Relaxed point defects in KSbAgLiSe4 (I-4)

Each is one defect in a periodic cell, named by the atoms that it adds and removes. Nearby atoms may have rearranged, and its site needn't be the most stable one. Unless it was free, the lattice is the bulk crystal's, which may come from another functional.

One Se vacancy (Ag6K6Li6Sb6Se23), loosely relaxed in r2SCAN+rVV10:
47
Lattice="-7.0956 0 8.6814 -7.0956 0 -8.6814 -3.5478 -10.6434 -4.3407" pbc="T T T"
Sb -10.366 -10.316 -8.881
K -7.152 -0.149 -8.685
Se -9.292 -5.165 -7.306
Se -11.989 -9.213 -7.204
Ag -14.216 -10.541 -6.671
Li -10.755 -7.142 -6.366
Ag -7.327 -3.535 -6.42
Se -8.48 -8.457 -5.758
Se -5.607 -5.577 -5.679
Se -12.791 -5.659 -5.572
Se -8.497 -1.289 -5.646
K -10.408 -10.64 -4.369
Sb -14.267 -7.183 -4.27
Sb -7.049 -7.049 -4.293
K -10.551 -3.544 -4.32
K -3.545 -3.441 -4.268
Se -12.761 -1.497 -2.959
Se -5.711 -1.37 -2.975
Se -12.841 -8.702 -2.891
Se -5.587 -8.574 -2.929
Se -15.679 -5.76 -2.758
Se -8.454 -5.643 -2.783
Ag -3.877 -6.671 -2.486
Li -7.215 -3.297 -2.256
Ag -3.569 -0.068 -2.253
Ag -10.695 -7.145 -2.215
Li -14.195 -3.615 -2.243
Li -7.019 -10.639 -2.025
Se -9.14 -9.19 -1.383
Se -12.109 -4.999 -1.446
Se -2.056 -2.231 -1.411
Se -5.285 -4.776 -1.302
Se -9.269 -1.961 -1.202
K -14.213 -7.229 -0.044
Sb -3.574 -3.562 0.041
K -7.03 -7.145 0.118
Sb -10.702 -3.595 0.065
Li -10.139 -0.475 1.049
Se -12.059 -9.232 1.447
Se -9.216 -5.049 1.439
Se -12.116 -2.148 1.52
Se -4.86 -2.081 1.559
Li -10.699 -7.077 2.183
Ag -7.053 -3.554 2.161
Se -8.526 -1.454 2.897
Se -8.685 -8.559 3.005
Sb -7.083 -0.008 4.312

One Se vacancy (Ag6K6Li6Sb6Se23, charge +1, atomic moments summing to 0.7 μB), loosely relaxed in r2SCAN+rVV10:
47
Lattice="-7.0956 0 8.6814 -7.0956 0 -8.6814 -3.5478 -10.6434 -4.3407" pbc="T T T"
Sb -10.365 -10.254 -8.847
K -7.116 -0.155 -8.682
Se -9.25 -5.094 -7.296
Se -11.998 -9.241 -7.121
Ag -14.245 -10.601 -6.704
Ag -7.257 -3.504 -6.451
Li -10.78 -7.094 -6.368
Se -8.513 -8.488 -5.819
Se -5.621 -5.611 -5.722
Se -12.806 -5.612 -5.575
Se -8.455 -1.29 -5.58
K -10.413 -10.635 -4.32
Sb -14.261 -7.173 -4.281
Sb -7.048 -7.093 -4.332
K -10.538 -3.546 -4.304
K -3.542 -3.484 -4.29
Se -5.597 -8.624 -2.957
Se -12.785 -1.525 -2.954
Se -5.647 -1.339 -2.975
Se -12.83 -8.676 -2.887
Se -15.709 -5.773 -2.775
Se -8.457 -5.69 -2.83
Ag -3.892 -6.721 -2.505
Ag -10.691 -7.142 -2.275
Li -14.222 -3.632 -2.252
Li -7.194 -3.294 -2.254
Ag -3.536 -0.039 -2.192
Se -12.095 -4.986 -1.472
Se -2.102 -2.192 -1.415
Se -9.161 -9.179 -1.343
Se -5.273 -4.8 -1.314
Se -9.255 -1.957 -1.195
K -14.204 -7.201 -0.062
Sb -3.606 -3.553 0.05
K -7.009 -7.161 0.117
Sb -10.692 -3.601 0.05
Li -10.153 -0.436 1.022
Se -9.202 -5.068 1.414
Se -12.068 -9.218 1.479
Se -12.085 -2.149 1.529
Se -4.9 -2.098 1.595
Li -10.667 -7.083 2.213
Ag -7.128 -3.529 2.171
Li -3.486 -0.01 2.373
Se -8.569 -1.423 2.903
Se -8.639 -8.573 2.971
Sb -7.102 -0.012 4.331
